Relaxed crystal structures

NaV(SO4)2 (C2/m), relaxed in r2SCAN+U:
{"group": "C2/m", "cell": {"a": 8.079, "b": 5.178, "c": 7.072, "beta": 90.39}, "sites": [["Na", "2a", 0, 0, 0], ["V", "2c", 0, 0, 0.5], ["S", "4i", 0.359, 0, 0.7214], ["O", "4i", 0.2428, 0, 0.5603], ["O", "4i", 0.2819, 0, 0.9041], ["O", "8j", 0.0311, 0.2667, 0.2964]]}

NaVO2 (I41/amd), relaxed in r2SCAN+U:
{"group": "I4_1/amd", "origin": 2, "cell": {"a": 6.103, "c": 8.907}, "sites": [["Na", "8c", 0, 0, 0], ["V", "8d", 0, 0, 0.5], ["O", "16h", 0, 0.4677, 0.2631]]}

VO(SO4) (Cc), relaxed in r2SCAN+U:
{"group": "Cc", "cell": {"a": 6.743, "b": 7.871, "c": 7.098, "beta": 116.17}, "sites": [["V", "4a", 0, 0.5132, 0.042], ["S", "4a", 0.0002, 0.1634, 0.2605], ["O", "4a", 0.001, 0.574, 0.2599], ["O", "4a", 0.1767, 0.0496, 0.3986], ["O", "4a", 0.8172, 0.0574, 0.1126], ["O", "4a", 0.0836, 0.2725, 0.1413], ["O", "4a", 0.9163, 0.2673, 0.3835]]}
